Relaxed structures from a DFT study of Ru(CH3NC(CH3)NCH2)(Me-amd) adsorbed on Ru(10-11)

They can include metastable forms and reference structures, such as a clean host or a free molecule. Learned potentials proposed many of the starting structures, and made any amorphous part.

A slab (C8H17N4Ru97), relaxed in rev-vdW-DF2 with the first 48 atoms held:
126
Lattice="12.7002 0 0 -2.2867 12.4927 0 0 0 22.5" pbc="T T F"
Ru -0.196 1.928 6
Ru 6.154 1.928 6
Ru 1.54 4.01 6
Ru 7.89 4.01 6
Ru 3.275 6.092 6
Ru 9.625 6.092 6
Ru -1.339 8.174 6
Ru 5.011 8.174 6
Ru 0.396 10.256 6
Ru 6.746 10.256 6
Ru 2.132 12.338 6
Ru 8.482 12.338 6
Ru 2.401 1.528 6.343
Ru 8.751 1.528 6.343
Ru 4.136 3.61 6.343
Ru 10.486 3.61 6.343
Ru -0.478 5.692 6.343
Ru 5.872 5.692 6.343
Ru 1.257 7.774 6.343
Ru 7.607 7.774 6.343
Ru 2.993 9.856 6.343
Ru 9.343 9.856 6.343
Ru -1.622 11.938 6.343
Ru 4.728 11.938 6.343
Ru 4.419 1.61 8.058
Ru 10.769 1.61 8.058
Ru -0.196 3.692 8.058
Ru 6.154 3.692 8.058
Ru 1.54 5.774 8.058
Ru 7.89 5.774 8.058
Ru 3.275 7.856 8.058
Ru 9.625 7.856 8.058
Ru -1.339 9.939 8.058
Ru 5.011 9.939 8.058
Ru 0.396 12.021 8.058
Ru 6.746 12.021 8.058
Ru 0.665 1.21 8.401
Ru 7.015 1.21 8.401
Ru 2.401 3.292 8.401
Ru 8.751 3.292 8.401
Ru 4.136 5.374 8.401
Ru 10.486 5.374 8.401
Ru -0.478 7.456 8.401
Ru 5.872 7.456 8.401
Ru 1.257 9.539 8.401
Ru 7.607 9.539 8.401
Ru 2.993 11.621 8.401
Ru 9.343 11.621 8.401
Ru 9.024 1.289 10.147
Ru 10.749 3.381 10.131
Ru -0.211 5.462 10.145
Ru 7.881 7.558 10.143
Ru 3.264 9.636 10.139
Ru -1.354 11.709 10.149
Ru 2.678 1.289 10.169
Ru 4.421 3.388 10.157
Ru 6.145 5.465 10.151
Ru 1.531 7.551 10.156
Ru 9.618 9.625 10.152
Ru 5.002 11.714 10.152
Ru 5.258 0.91 10.479
Ru 11.634 0.895 10.489
Ru 0.663 2.969 10.468
Ru 7.008 2.994 10.46
Ru 2.428 5.056 10.503
Ru 8.728 5.066 10.47
Ru 4.134 7.131 10.489
Ru 10.509 7.142 10.491
Ru -0.481 9.204 10.497
Ru 5.864 9.229 10.483
Ru 1.241 11.309 10.471
Ru 7.595 11.309 10.474
Ru 7.308 0.961 12.139
Ru 9.034 3.031 12.135
Ru 10.719 5.105 12.126
Ru 6.181 7.235 12.14
Ru 7.904 9.3 12.145
Ru 1.563 9.35 12.135
Ru 3.276 11.396 12.136
Ru 9.622 11.369 12.143
Ru 0.938 0.949 12.167
Ru 2.702 3.068 12.155
Ru 4.473 5.145 12.246
Ru -0.155 7.171 12.246
Ru 9.872 0.576 12.431
Ru 11.57 2.64 12.394
Ru 7.081 4.777 12.415
Ru 8.745 6.848 12.415
Ru 10.468 8.916 12.419
Ru 4.138 8.952 12.406
Ru -0.516 10.968 12.416
Ru 5.854 10.998 12.432
Ru 3.518 0.561 12.496
Ru 5.334 2.643 12.472
Ru 0.573 4.641 12.466
Ru 2.461 6.903 12.486
N 3.12 2.909 14.21
Ru 2.44 4.913 14.222
C 2.702 1.538 14.303
N 4.5 4.687 14.308
C 0.393 6.671 14.343
C 4.542 3.221 14.368
N 0.395 5.191 14.413
N 1.856 6.899 14.428
H 1.622 1.477 14.522
H 3.265 0.929 15.035
H 5.247 6.509 15.016
H 11.156 4.743 15.15
H 6.428 5.181 15.06
C 5.361 5.437 15.22
H 11.166 7.137 15.179
H -0.398 8.491 15.183
H 1.949 8.862 15.22
H -0.343 3.428 15.26
C -0.481 7.406 15.336
H 3.46 7.923 15.301
H 5.295 1.49 15.416
C -0.485 4.513 15.363
C 2.368 7.857 15.405
C 5.252 2.579 15.541
H 6.289 2.932 15.6
H 5.102 5.226 16.273
H -0.248 4.811 16.399
H -0.21 7.176 16.385
H 2.12 7.543 16.434
H 4.737 2.809 16.494

A slab (C8H17N4Ru97), relaxed in rev-vdW-DF2 with the first 48 atoms held:
126
Lattice="12.7002 0 0 -2.2867 12.4927 0 0 0 22.5" pbc="T T F"
Ru -0.196 1.928 6
Ru 6.154 1.928 6
Ru 1.54 4.01 6
Ru 7.89 4.01 6
Ru 3.275 6.092 6
Ru 9.625 6.092 6
Ru -1.339 8.174 6
Ru 5.011 8.174 6
Ru 0.396 10.256 6
Ru 6.746 10.256 6
Ru 2.132 12.338 6
Ru 8.482 12.338 6
Ru 2.401 1.528 6.343
Ru 8.751 1.528 6.343
Ru 4.136 3.61 6.343
Ru 10.486 3.61 6.343
Ru -0.478 5.692 6.343
Ru 5.872 5.692 6.343
Ru 1.257 7.774 6.343
Ru 7.607 7.774 6.343
Ru 2.993 9.856 6.343
Ru 9.343 9.856 6.343
Ru -1.622 11.938 6.343
Ru 4.728 11.938 6.343
Ru 4.419 1.61 8.058
Ru 10.769 1.61 8.058
Ru -0.196 3.692 8.058
Ru 6.154 3.692 8.058
Ru 1.54 5.774 8.058
Ru 7.89 5.774 8.058
Ru 3.275 7.856 8.058
Ru 9.625 7.856 8.058
Ru -1.339 9.939 8.058
Ru 5.011 9.939 8.058
Ru 0.396 12.021 8.058
Ru 6.746 12.021 8.058
Ru 0.665 1.21 8.401
Ru 7.015 1.21 8.401
Ru 2.401 3.292 8.401
Ru 8.751 3.292 8.401
Ru 4.136 5.374 8.401
Ru 10.486 5.374 8.401
Ru -0.478 7.456 8.401
Ru 5.872 7.456 8.401
Ru 1.257 9.539 8.401
Ru 7.607 9.539 8.401
Ru 2.993 11.621 8.401
Ru 9.343 11.621 8.401
Ru 2.665 1.299 10.143
Ru 9.033 1.304 10.149
Ru 4.414 3.379 10.149
Ru 10.759 3.373 10.149
Ru -0.21 5.465 10.136
Ru 3.268 9.638 10.149
Ru 9.615 9.639 10.142
Ru -1.342 11.706 10.149
Ru 4.999 11.716 10.136
Ru 6.146 5.461 10.182
Ru 1.524 7.543 10.156
Ru 7.883 7.542 10.152
Ru 5.271 0.909 10.474
Ru 11.624 0.898 10.472
Ru 0.657 2.98 10.481
Ru 6.996 2.984 10.466
Ru 2.414 5.063 10.484
Ru 8.736 5.073 10.467
Ru 4.154 7.138 10.535
Ru 10.465 7.143 10.471
Ru -0.46 9.224 10.487
Ru 5.872 9.212 10.483
Ru 1.259 11.282 10.491
Ru 7.601 11.312 10.482
Ru 0.953 0.962 12.143
Ru 7.325 0.979 12.134
Ru 2.677 3.032 12.135
Ru 9.044 3.048 12.138
Ru 10.773 5.11 12.134
Ru -0.252 7.193 12.129
Ru 7.917 9.312 12.135
Ru 3.295 11.444 12.14
Ru 9.64 11.383 12.143
Ru 4.423 5.084 12.239
Ru 6.211 7.222 12.236
Ru 1.568 9.257 12.228
Ru 3.515 0.578 12.414
Ru 9.888 0.591 12.43
Ru 5.258 2.584 12.422
Ru 11.613 2.66 12.431
Ru 0.619 4.724 12.399
Ru 8.824 6.855 12.42
Ru 10.48 8.932 12.412
Ru -0.497 10.998 12.418
Ru 5.879 11.038 12.398
Ru 7.039 4.709 12.507
Ru 2.31 6.732 12.476
Ru 4.208 9.023 12.473
Ru 4.213 7.092 14.229
N 4.807 5.118 14.335
N 6.27 6.833 14.297
C 2.074 8.762 14.315
C 6.255 5.358 14.396
N 2.126 7.289 14.436
N 3.526 9.058 14.379
H 4.689 3.076 14.939
H 8.261 7.224 14.928
H 7.165 8.624 14.922
H 3.164 3.993 14.976
H 0.175 6.831 15.13
C 7.221 7.55 15.141
H 1.372 10.607 15.143
C 4.242 4.067 15.174
H 0.162 9.306 15.17
H 1.381 5.527 15.28
C 1.229 9.53 15.31
C 1.232 6.612 15.369
H 6.927 3.632 15.498
C 7.012 4.725 15.545
H 8.081 4.967 15.483
C 4.201 8.739 15.57
H 5.171 9.227 15.695
H 4.41 4.285 16.243
H 7.01 7.375 16.21
H 1.44 6.92 16.408
H 1.499 9.3 16.358
H 6.627 5.067 16.525
H 3.588 8.685 16.477

A slab (C8H17N4Ru97), relaxed in rev-vdW-DF2 with the first 48 atoms held:
126
Lattice="12.7002 0 0 -2.2867 12.4927 0 0 0 22.5" pbc="T T F"
Ru -0.196 1.928 6
Ru 6.154 1.928 6
Ru 1.54 4.01 6
Ru 7.89 4.01 6
Ru 3.275 6.092 6
Ru 9.625 6.092 6
Ru -1.339 8.174 6
Ru 5.011 8.174 6
Ru 0.396 10.256 6
Ru 6.746 10.256 6
Ru 2.132 12.338 6
Ru 8.482 12.338 6
Ru 2.401 1.528 6.343
Ru 8.751 1.528 6.343
Ru 4.136 3.61 6.343
Ru 10.486 3.61 6.343
Ru -0.478 5.692 6.343
Ru 5.872 5.692 6.343
Ru 1.257 7.774 6.343
Ru 7.607 7.774 6.343
Ru 2.993 9.856 6.343
Ru 9.343 9.856 6.343
Ru -1.622 11.938 6.343
Ru 4.728 11.938 6.343
Ru 4.419 1.61 8.058
Ru 10.769 1.61 8.058
Ru -0.196 3.692 8.058
Ru 6.154 3.692 8.058
Ru 1.54 5.774 8.058
Ru 7.89 5.774 8.058
Ru 3.275 7.856 8.058
Ru 9.625 7.856 8.058
Ru -1.339 9.939 8.058
Ru 5.011 9.939 8.058
Ru 0.396 12.021 8.058
Ru 6.746 12.021 8.058
Ru 0.665 1.21 8.401
Ru 7.015 1.21 8.401
Ru 2.401 3.292 8.401
Ru 8.751 3.292 8.401
Ru 4.136 5.374 8.401
Ru 10.486 5.374 8.401
Ru -0.478 7.456 8.401
Ru 5.872 7.456 8.401
Ru 1.257 9.539 8.401
Ru 7.607 9.539 8.401
Ru 2.993 11.621 8.401
Ru 9.343 11.621 8.401
Ru 9.023 1.294 10.118
Ru 4.4 3.4 10.106
Ru 10.77 3.384 10.134
Ru -0.201 5.46 10.15
Ru 7.869 7.554 10.145
Ru 2.67 1.303 10.155
Ru 6.153 5.443 10.166
Ru 1.54 7.544 10.152
Ru 3.267 9.627 10.153
Ru 9.623 9.625 10.152
Ru -1.342 11.709 10.152
Ru 5.011 11.728 10.157
Ru 5.287 0.911 10.509
Ru 11.603 0.898 10.492
Ru 6.994 2.941 10.479
Ru 0.637 2.98 10.498
Ru 2.398 5.06 10.48
Ru 8.744 5.065 10.472
Ru 4.141 7.144 10.478
Ru 10.471 7.148 10.479
Ru -0.477 9.228 10.48
Ru 5.869 9.238 10.476
Ru 1.25 11.306 10.477
Ru 7.591 11.328 10.476
Ru 9.072 3.061 12.035
Ru 0.961 0.961 12.144
Ru 2.72 3.029 12.135
Ru 4.457 5.106 12.136
Ru 10.792 5.144 12.117
Ru -0.167 7.211 12.139
Ru 6.181 7.208 12.139
Ru 1.567 9.276 12.148
Ru 7.913 9.291 12.144
Ru 9.667 11.342 12.126
Ru 3.281 11.357 12.138
Ru 7.297 0.939 12.266
Ru 3.513 0.563 12.42
Ru 0.684 4.768 12.422
Ru 2.404 6.814 12.425
Ru 8.761 6.859 12.413
Ru 4.134 8.903 12.423
Ru 10.484 8.9 12.428
Ru 5.858 10.93 12.422
Ru -0.473 10.994 12.428
Ru 9.957 0.492 12.532
Ru 5.241 2.632 12.537
Ru 11.677 2.676 12.638
Ru 7.093 4.725 12.581
N 7.045 1.309 14.346
Ru 8.922 2.159 14.297
C 6.265 2.548 14.413
N 7.35 3.537 14.373
N 10.457 0.752 14.501
C 11.531 1.742 14.59
N 10.854 2.974 14.568
C 7.16 4.876 14.703
H 5.051 11.851 15.045
H 3.349 12.355 14.998
H 10.713 5.003 15.059
H 8.049 5.393 15.077
C 6.663 0.206 15.225
H 0.517 0.544 15.165
H 6.219 5.159 15.182
H 7.309 11.496 15.27
H 9.084 11.503 15.297
H 0.76 2.286 15.353
C 11.24 4.103 15.41
H -0.378 4.304 15.352
C 8.187 12.128 15.45
C 0.023 1.48 15.464
H 4.714 3.634 15.454
H 4.564 1.879 15.57
C 5.288 2.705 15.563
H 6.721 0.503 16.287
H 10.458 0.001 16.492
H 12.436 1.403 16.53
H 5.82 2.729 16.535
H 10.961 3.903 16.461

A slab (C8H17N4Ru97), relaxed in rev-vdW-DF2 with the first 48 atoms held:
126
Lattice="12.7002 0 0 -2.2867 12.4927 0 0 0 22.5" pbc="T T F"
Ru -0.196 1.928 6
Ru 6.154 1.928 6
Ru 1.54 4.01 6
Ru 7.89 4.01 6
Ru 3.275 6.092 6
Ru 9.625 6.092 6
Ru -1.339 8.174 6
Ru 5.011 8.174 6
Ru 0.396 10.256 6
Ru 6.746 10.256 6
Ru 2.132 12.338 6
Ru 8.482 12.338 6
Ru 2.401 1.528 6.343
Ru 8.751 1.528 6.343
Ru 4.136 3.61 6.343
Ru 10.486 3.61 6.343
Ru -0.478 5.692 6.343
Ru 5.872 5.692 6.343
Ru 1.257 7.774 6.343
Ru 7.607 7.774 6.343
Ru 2.993 9.856 6.343
Ru 9.343 9.856 6.343
Ru -1.622 11.938 6.343
Ru 4.728 11.938 6.343
Ru 4.419 1.61 8.058
Ru 10.769 1.61 8.058
Ru -0.196 3.692 8.058
Ru 6.154 3.692 8.058
Ru 1.54 5.774 8.058
Ru 7.89 5.774 8.058
Ru 3.275 7.856 8.058
Ru 9.625 7.856 8.058
Ru -1.339 9.939 8.058
Ru 5.011 9.939 8.058
Ru 0.396 12.021 8.058
Ru 6.746 12.021 8.058
Ru 0.665 1.21 8.401
Ru 7.015 1.21 8.401
Ru 2.401 3.292 8.401
Ru 8.751 3.292 8.401
Ru 4.136 5.374 8.401
Ru 10.486 5.374 8.401
Ru -0.478 7.456 8.401
Ru 5.872 7.456 8.401
Ru 1.257 9.539 8.401
Ru 7.607 9.539 8.401
Ru 2.993 11.621 8.401
Ru 9.343 11.621 8.401
Ru 9.017 1.301 10.143
Ru 4.408 3.374 10.15
Ru 6.144 5.464 10.137
Ru 1.536 7.543 10.148
Ru 7.869 7.54 10.147
Ru 3.263 9.642 10.146
Ru 9.607 9.637 10.111
Ru 5.003 11.713 10.148
Ru 2.676 1.304 10.152
Ru 10.758 3.39 10.155
Ru -0.199 5.46 10.176
Ru -1.355 11.717 10.161
Ru 5.269 0.894 10.477
Ru 11.62 0.903 10.485
Ru 0.643 2.986 10.471
Ru 7.005 2.982 10.482
Ru 2.389 5.072 10.47
Ru 8.764 5.061 10.492
Ru 4.116 7.146 10.471
Ru 10.507 7.116 10.507
Ru -0.468 9.214 10.473
Ru 5.882 9.228 10.488
Ru 1.238 11.311 10.499
Ru 7.625 11.281 10.497
Ru 0.974 0.997 12.141
Ru 7.302 0.964 12.143
Ru 9.021 3.037 12.141
Ru 2.691 3.053 12.141
Ru 4.425 5.113 12.136
Ru 6.111 7.188 12.134
Ru 1.578 9.31 12.139
Ru 3.291 11.381 12.148
Ru -0.125 7.233 12.239
Ru 7.895 9.285 12.198
Ru 9.672 11.39 12.194
Ru 10.764 5.101 12.254
Ru 3.538 0.598 12.429
Ru 9.862 0.589 12.406
Ru 11.6 2.598 12.416
Ru 5.259 2.663 12.43
Ru 6.968 4.731 12.408
Ru 2.472 6.853 12.414
Ru 4.133 8.928 12.418
Ru 10.522 8.905 12.359
Ru -0.463 11.024 12.436
Ru 5.851 11.012 12.417
Ru 0.685 4.721 12.517
Ru 8.666 6.766 12.496
Ru 10.591 7.174 14.231
C 10.374 10.602 14.195
N 11.136 5.183 14.306
N -0.072 6.872 14.297
C 8.492 8.942 14.287
N 9.936 9.226 14.279
C -0.105 5.399 14.399
N 8.533 7.474 14.423
H -1.283 10.706 14.57
H 9.741 11.323 14.743
H 9.447 4.152 14.986
H 1.866 7.343 15.045
H 0.703 8.692 14.978
H 10.955 3.216 15.092
H 7.673 10.78 15.069
C 10.517 4.225 15.221
H 6.597 7.065 15.187
C 0.803 7.62 15.198
H 7.784 5.75 15.341
H 6.633 9.375 15.296
C 7.679 9.708 15.31
C 7.656 6.838 15.404
H 0.537 3.666 15.509
H 1.699 4.995 15.505
C 0.628 4.76 15.559
H 10.649 4.539 16.272
H 0.536 7.429 16.253
H 8.09 9.575 16.33
H 7.898 7.176 16.427
H 0.241 5.101 16.538
